Relaxed structures from a DFT study of Me-amd adsorbed on Ru(0001)

They can include metastable forms and reference structures, such as a clean host or a free molecule. Learned potentials proposed many of the starting structures, and made any amorphous part.

A slab (C4H9N2Ru64), relaxed in rev-vdW-DF2 with the first 32 atoms held:
79
Lattice="10.8425 0 0 -5.4212 9.3898 0 0 0 25" pbc="T T F"
Ru 0 1.565 6
Ru 2.711 1.565 6
Ru 5.421 1.565 6
Ru 8.132 1.565 6
Ru -1.355 3.912 6
Ru 1.355 3.912 6
Ru 4.066 3.912 6
Ru 6.777 3.912 6
Ru -2.711 6.26 6
Ru 0 6.26 6
Ru 2.711 6.26 6
Ru 5.421 6.26 6
Ru -4.066 8.607 6
Ru -1.355 8.607 6
Ru 1.355 8.607 6
Ru 4.066 8.607 6
Ru 1.355 0.783 8.138
Ru 4.066 0.783 8.138
Ru 6.777 0.783 8.138
Ru 9.487 0.783 8.138
Ru 0 3.13 8.138
Ru 2.711 3.13 8.138
Ru 5.421 3.13 8.138
Ru 8.132 3.13 8.138
Ru -1.355 5.477 8.138
Ru 1.355 5.477 8.138
Ru 4.066 5.477 8.138
Ru 6.777 5.477 8.138
Ru -2.711 7.825 8.138
Ru 0 7.825 8.138
Ru 2.711 7.825 8.138
Ru 5.421 7.825 8.138
Ru 0.003 1.558 10.272
Ru 2.717 1.558 10.266
Ru 5.434 1.563 10.274
Ru 8.135 1.559 10.269
Ru -1.349 3.907 10.273
Ru 1.361 3.905 10.27
Ru 4.073 3.907 10.266
Ru 6.777 3.909 10.27
Ru -2.709 6.253 10.271
Ru 0.004 6.257 10.267
Ru 2.719 6.256 10.279
Ru 5.429 6.253 10.263
Ru -4.064 8.6 10.268
Ru -1.35 8.604 10.266
Ru 1.359 8.603 10.266
Ru 4.071 8.605 10.263
Ru 1.354 0.774 12.334
Ru 4.027 0.754 12.318
Ru 9.51 0.787 12.326
Ru 0.002 3.123 12.334
Ru 2.688 3.125 12.319
Ru 8.175 3.156 12.324
Ru -1.355 5.475 12.332
Ru 1.355 5.473 12.33
Ru 4.056 5.492 12.326
Ru 6.797 5.493 12.328
Ru -2.712 7.822 12.333
Ru -0.015 7.798 12.32
Ru 2.721 7.803 12.326
Ru 5.42 7.822 12.335
Ru 6.77 0.785 12.39
Ru 5.422 3.115 12.391
N 6.612 0.903 14.451
N 5.467 2.929 14.452
H 4.803 4.913 14.629
H 2.546 8.698 14.625
C 5.948 1.864 15.107
C 4.85 3.996 15.242
C 1.786 9.212 15.239
H 3.816 3.745 15.538
H 1.037 8.455 15.536
H 7.725 0.201 16.135
H 5.442 4.243 16.138
C 5.717 1.733 16.595
H 5.659 0.681 16.891
H 4.779 2.215 16.888
H 6.532 2.202 17.171

A slab (C4H9N2Ru64), relaxed in rev-vdW-DF2 with the first 32 atoms held:
79
Lattice="10.8425 0 0 -5.4212 9.3898 0 0 0 25" pbc="T T F"
Ru 0 1.565 6
Ru 2.711 1.565 6
Ru 5.421 1.565 6
Ru 8.132 1.565 6
Ru -1.355 3.912 6
Ru 1.355 3.912 6
Ru 4.066 3.912 6
Ru 6.777 3.912 6
Ru -2.711 6.26 6
Ru 0 6.26 6
Ru 2.711 6.26 6
Ru 5.421 6.26 6
Ru -4.066 8.607 6
Ru -1.355 8.607 6
Ru 1.355 8.607 6
Ru 4.066 8.607 6
Ru 1.355 0.783 8.138
Ru 4.066 0.783 8.138
Ru 6.777 0.783 8.138
Ru 9.487 0.783 8.138
Ru 0 3.13 8.138
Ru 2.711 3.13 8.138
Ru 5.421 3.13 8.138
Ru 8.132 3.13 8.138
Ru -1.355 5.477 8.138
Ru 1.355 5.477 8.138
Ru 4.066 5.477 8.138
Ru 6.777 5.477 8.138
Ru -2.711 7.825 8.138
Ru 0 7.825 8.138
Ru 2.711 7.825 8.138
Ru 5.421 7.825 8.138
Ru 0.004 1.561 10.273
Ru 2.703 1.569 10.269
Ru 5.439 1.569 10.266
Ru 8.13 1.565 10.278
Ru -1.352 3.911 10.275
Ru 1.362 3.912 10.273
Ru 4.074 3.908 10.268
Ru 6.784 3.908 10.268
Ru -2.703 6.258 10.267
Ru 0 6.261 10.274
Ru 2.715 6.253 10.258
Ru 5.425 6.257 10.258
Ru -4.059 8.603 10.268
Ru -1.351 8.591 10.264
Ru 1.359 8.606 10.26
Ru 4.074 8.609 10.259
Ru 1.337 0.781 12.329
Ru 4.031 0.803 12.3
Ru 9.506 0.806 12.327
Ru 0.006 3.13 12.337
Ru 2.703 3.149 12.329
Ru 8.132 3.139 12.338
Ru 5.429 3.161 12.327
Ru 4.078 5.437 12.315
Ru -1.362 5.474 12.337
Ru 1.349 5.453 12.324
Ru 6.771 5.483 12.334
Ru -2.73 7.806 12.328
Ru 5.461 7.833 12.316
Ru 6.76 0.745 12.382
Ru 2.732 7.825 12.364
Ru 0.016 7.861 12.378
N 0.604 9.023 14.195
H 4.344 0.976 14.297
N 2.619 7.896 14.439
H 4.609 7.316 14.713
C 4.925 0.265 14.94
C 1.529 8.37 14.993
C 3.659 7.294 15.269
H -1.215 8.924 15.342
H 3.433 6.234 15.485
H 5.303 0.92 15.743
H 3.809 7.846 16.21
C 1.25 8.201 16.463
H 0.19 7.973 16.629
H 1.841 7.386 16.888
H 1.481 9.123 17.021
